Relaxed surfaces of YMg5Al9C10 (Cm)

Miller indices refer to the conventional cell with roughly a = 5.9 Å, b = 17.0 Å, c = 5.9 Å, beta = 89.6°. A slab's termination, or an adsorbate's site, needn't be the most stable one. Unless it was free, the lattice is the bulk crystal's, which may come from another functional.

A (001) slab (18 Al, 20 C, 10 Mg and 2 Y atoms), relaxed in r2SCAN with the first 20 atoms held:
50
Lattice="5.9388 0 0 -2.9694 8.5189 0 0 0 25.4008" pbc="T T F"
C 1.861 0 11.396
C 5.01 1.814 11.356
C 2.037 3.404 11.379
C -0.932 5.115 11.379
C 2.041 6.705 11.356
Mg 3.935 0 11.819
Al 3.99 3.448 11.832
Al 1.02 5.071 11.832
Al 1.017 1.756 11.868
Al -1.952 6.763 11.868
Al 2.036 0 13.536
Al 4.947 1.737 13.533
Al 1.978 6.782 13.533
Al 2.02 3.417 13.59
Al -0.949 5.102 13.59
C 1.014 1.714 14.029
C -1.956 6.805 14.029
C 3.985 0 14.123
C 3.975 3.425 14.058
C 1.006 5.094 14.058
Al 2.017 0 7.688
Al 4.919 1.75 7.693
Al 1.948 3.413 7.744
Al -1.022 5.106 7.744
Al 1.95 6.769 7.693
C 3.967 0 8.075
C 0.976 1.704 8.104
C 3.919 3.418 8.144
C 0.95 5.101 8.144
C -1.993 6.815 8.104
Y 0.02 0 9.812
Mg 2.976 1.784 9.809
Mg -0.019 3.429 9.819
Mg 2.951 5.09 9.819
Mg 0.006 6.735 9.809
Y 5.937 0 15.726
Mg 0.057 3.417 15.65
Mg 3.026 5.102 15.65
Mg 3.085 1.66 15.763
Mg 0.116 6.859 15.763
C 5.082 1.814 17.189
C 2.112 6.705 17.189
C 1.947 0 17.271
C 2.128 3.395 17.268
C -0.842 5.124 17.268
Al 1.083 1.763 17.706
Al 4.095 3.45 17.664
Al 1.126 5.069 17.664
Al -1.887 6.756 17.706
Mg 4 0 17.99

A (010) slab (18 Al, 20 C, 10 Mg and 2 Y atoms), relaxed in r2SCAN:
50
Lattice="5.883 0 0 0.051 5.9385 0 0 0 30.7148" pbc="T T F"
C 1.748 2.077 7.714
Al 2.28 3.955 7.675
Al 3.738 2.07 7.76
C 4.3 3.967 7.767
Mg 5.815 5.79 7.845
Mg 0.087 2.994 9.058
C 1.581 5.011 9.205
C 4.291 0.936 9.349
Al 2.086 0.992 9.303
Al 3.795 4.896 9.433
Y 0 0.026 11.128
C 1.664 1.809 11.088
Al 3.775 2.026 11.073
Mg 2.005 3.884 11.07
C 4.337 3.962 11.147
C 4.25 0.983 12.806
Al 3.759 4.914 12.836
Al 2.095 1.005 12.851
Mg 5.867 3.003 12.855
C 1.596 4.995 12.903
C 1.6 2.022 14.502
Al 3.806 1.994 14.516
C 4.29 3.943 14.53
Al 2.063 3.97 14.545
Mg 5.913 5.928 14.515
Al 2.037 1.001 16.17
C 4.264 0.974 16.185
Mg 5.888 2.959 16.2
C 1.625 4.992 16.213
Al 3.832 4.963 16.198
C 1.571 2.026 17.812
Mg 5.841 0.034 17.86
Al 3.733 1.944 17.879
Al 2.121 3.974 17.864
C 4.275 3.952 17.909
Mg 1.98 0.915 19.645
C 4.312 0.993 19.567
Y 0.025 2.995 19.587
C 1.689 4.778 19.627
Al 3.801 4.995 19.642
Al 3.77 1.927 21.282
C 4.316 3.905 21.366
Al 2.111 3.962 21.412
C 1.556 2.042 21.509
Mg 0.061 0.025 21.657
C 4.274 0.997 22.948
Mg 5.789 2.82 22.87
Al 2.254 0.985 23.04
C 1.773 5.046 23.001
Al 3.763 5.039 22.955

A (15-2) slab (45 Al, 50 C, 25 Mg and 5 Y atoms), relaxed in r2SCAN with the first 50 atoms held:
125
Lattice="10.7564 0 0 -0.0194 13.2998 0 0 0 25.6744" pbc="T T F"
C 10.072 10.529 11.348
C 5.785 2.543 11.388
C 3.642 5.209 11.36
C 1.428 7.826 11.42
C 7.893 13.183 11.367
Al 7.644 1.843 11.725
Al 5.504 4.503 11.736
Al 3.388 7.227 11.725
Al 1.22 9.833 11.686
Al 9.781 12.547 11.684
Mg 5.446 0.042 11.832
Mg 3.32 2.667 11.834
Y 1.127 5.341 11.815
Al 7.504 6.181 11.847
Mg 9.7 7.987 11.783
Mg 7.555 10.682 11.811
Mg 1.082 0.915 11.882
Al 9.629 3.507 11.867
Al 5.413 8.841 11.896
Al 3.246 11.487 11.93
C 9.335 5.478 12.149
C 7.257 8.132 12.236
C 5.096 10.792 12.231
C 3.064 0.159 12.284
C 0.751 2.962 12.308
C 8.48 2.553 13.428
C 6.301 5.207 13.447
C 2.031 10.533 13.441
C 4.173 7.867 13.468
C 10.572 13.149 13.501
Al 10.384 1.857 13.766
Al 8.188 4.571 13.764
Al 6.033 7.167 13.805
Al 3.892 9.827 13.816
Al 1.776 12.551 13.805
Mg 8.108 0.011 13.863
Mg 5.963 2.706 13.891
Mg 3.835 5.366 13.912
Mg 1.709 7.991 13.914
Al 8.018 8.831 13.947
Y 10.272 10.665 13.896
Al 5.892 11.504 13.927
Al 3.821 0.865 13.977
Al 1.654 3.511 14.011
Mg 10.227 6.239 13.962
C 7.724 10.802 14.229
C 5.665 0.156 14.316
C 3.504 2.816 14.312
C 1.453 5.482 14.364
C 9.896 8.286 14.388
Mg 4.018 3.251 7.633
Y 4.107 7.763 7.592
Mg 8.389 2.479 7.746
Mg 10.386 13.004 7.748
Mg 6.206 4.991 7.764
Al 1.918 5.971 7.869
C 1.736 7.927 7.933
Al 10.729 8.859 7.881
Al 8.343 11.352 7.926
Al 6.321 0.775 7.951
C 8.174 0.066 8.058
C 6.127 2.738 8.11
C 3.898 5.487 8.071
C 10.214 10.758 8.065
C 0.932 5.138 9.345
C 9.549 7.884 9.309
C 3.021 2.478 9.448
C 7.295 10.508 9.385
C 5.215 13.204 9.365
Y 2.777 0.016 9.665
Al 4.922 1.912 9.719
Al 2.85 4.434 9.666
Mg 9.237 5.483 9.738
Al 0.623 7.177 9.667
Mg 2.607 8.971 9.676
Al 9.189 9.801 9.705
Al 0.484 11.418 9.741
Al 7.021 12.461 9.749
Al 9.086 0.829 9.803
Mg 0.67 2.767 9.752
Mg 7.132 8.077 9.751
Mg 4.976 10.701 9.842
Al 6.989 3.484 9.855
Al 4.842 6.152 9.851
C 0.177 0.131 9.953
C 4.652 8.156 9.978
C 8.841 2.784 10.086
C 6.695 5.452 10.075
C 2.349 10.961 10.234
C 0.431 2.579 15.492
C 6.863 7.867 15.47
C 2.556 13.225 15.486
C 8.963 5.173 15.565
C 4.705 10.538 15.6
Al 6.521 0.873 15.949
Al 6.636 9.797 15.939
Al 4.358 12.552 15.939
Al 4.369 3.555 15.959
Al 0.194 4.585 16.018
Mg 6.448 5.314 15.975
Al 2.293 6.245 16.002
Mg 4.372 7.911 15.997
Al 0.091 8.882 16.042
Mg 2.14 10.607 16.009
Mg 8.634 11.597 15.972
Mg 0.021 13.251 15.985
Al 2.242 1.839 16.075
Y 8.68 2.745 16.144
Al 8.702 7.158 16.065
C 6.196 2.815 16.279
C 4.146 5.535 16.301
C 1.966 8.194 16.309
C 8.419 0.364 16.37
C 10.588 10.846 16.381
C 3.313 2.698 17.5
C 1.215 5.385 17.528
C 9.75 8.034 17.528
C 5.451 13.221 17.532
C 7.453 10.703 17.625
Al 4.964 1.798 17.707
Al 2.904 4.538 17.749
Al 0.693 7.19 17.766
Al 9.246 9.873 17.752
Al 7.341 12.689 17.755
Mg 5.337 11.039 17.885

A (101) slab (45 Al, 50 C, 25 Mg and 5 Y atoms), relaxed in r2SCAN with the first 50 atoms held:
125
Lattice="8.3234 0 0 0 17.0379 0 0 0 25.7304" pbc="T T F"
C 2.281 1.714 11.383
C 2.307 5.094 11.398
C 2.307 11.944 11.398
C 2.281 15.324 11.383
C 2.347 8.519 11.451
Al 1.249 6.782 11.713
Al 1.249 10.256 11.713
Al 1.209 0 11.757
Al 1.259 3.417 11.784
Mg 4.134 3.425 11.847
Al 1.259 13.621 11.784
Mg 4.134 13.613 11.847
Y 4.12 0 11.865
Mg 6.976 0 11.885
Al 6.947 3.448 11.932
Mg 4.107 6.773 11.875
Mg 4.107 10.264 11.875
Al 6.947 13.59 11.932
Al 6.974 6.763 11.955
Al 6.974 10.275 11.955
C 6.044 8.519 12.218
C 5.888 1.814 12.317
C 5.907 5.115 12.33
C 5.907 11.923 12.33
C 5.888 15.224 12.317
C 0.246 0 13.55
C 0.207 3.425 13.497
C 0.181 6.805 13.482
C 0.181 10.233 13.482
C 0.207 13.613 13.497
Al 7.472 1.737 13.812
Al 7.472 15.301 13.812
Mg 2.033 5.094 13.946
Al 7.482 5.102 13.883
Al 7.432 8.519 13.856
Mg 2.033 11.944 13.946
Al 7.482 11.936 13.883
Mg 2.007 1.746 13.974
Al 4.846 5.071 14.031
Y 2.019 8.519 13.964
Mg 4.875 8.519 13.984
Al 4.846 11.967 14.031
Mg 2.007 15.292 13.974
Al 4.874 1.756 14.054
Al 4.874 15.282 14.054
C 3.943 0 14.316
C 3.806 3.404 14.429
C 3.787 6.705 14.416
C 3.787 10.333 14.416
C 3.806 13.634 14.429
Y 0.302 0 7.639
Mg 3.301 0 7.601
Mg 0.239 3.467 7.687
Mg 0.329 6.829 7.709
Mg 0.329 10.209 7.709
Mg 0.239 13.57 7.687
Al 2.972 3.454 7.934
Al 3.032 6.823 7.941
Al 3.032 10.215 7.941
Al 2.972 13.584 7.934
C 2.042 8.519 7.971
C 1.901 1.76 8.053
C 1.924 5.145 8.111
C 1.924 11.893 8.111
C 1.901 15.277 8.053
C 4.378 3.416 9.348
C 4.378 13.622 9.348
C 4.493 0 9.414
C 4.392 6.806 9.396
C 4.392 10.231 9.396
Al 3.392 1.684 9.659
Y 6.21 8.519 9.654
Al 3.392 15.354 9.659
Mg 6.091 1.808 9.766
Al 3.412 5.111 9.77
Mg 6.137 5.097 9.769
Mg 0.804 8.519 9.809
Al 3.386 8.519 9.791
Al 3.412 11.926 9.77
Mg 6.137 11.941 9.769
Mg 6.091 15.23 9.766
Al 0.785 1.761 9.852
Al 0.765 5.082 9.855
Al 0.765 11.956 9.855
Al 0.785 15.277 9.852
C 8.172 0 9.957
C 8.025 3.408 10.144
C 8 6.707 10.133
C 8 10.331 10.133
C 8.025 13.63 10.144
C 6.381 1.696 15.548
C 6.381 15.342 15.548
C 6.43 5.085 15.575
C 6.505 8.519 15.642
C 6.43 11.953 15.575
Mg 2.653 0 15.964
Al 5.287 0 16.071
Al 2.662 3.443 16.066
Mg 8.297 3.53 16.103
Al 2.714 6.758 16.085
Al 5.454 6.805 16.147
Mg 8.308 6.839 16.121
Al 5.454 10.233 16.147
Mg 8.308 10.199 16.121
Al 2.714 10.28 16.085
Mg 8.297 13.508 16.103
Al 2.662 13.595 16.066
Y 8.184 0 16.212
Al 5.416 3.41 16.16
Al 5.416 13.628 16.16
C 1.586 1.796 16.412
C 1.64 5.128 16.433
C 1.748 8.519 16.386
C 1.64 11.91 16.433
C 1.586 15.242 16.412
C 4.044 0 17.642
C 4.039 3.401 17.589
C 4.075 6.798 17.593
C 4.075 10.24 17.593
C 4.039 13.637 17.589
Al 3.21 1.705 17.824
Al 3.3 8.519 17.825
Al 3.21 15.332 17.824
Al 3.256 5.103 17.88
Al 3.256 11.934 17.88
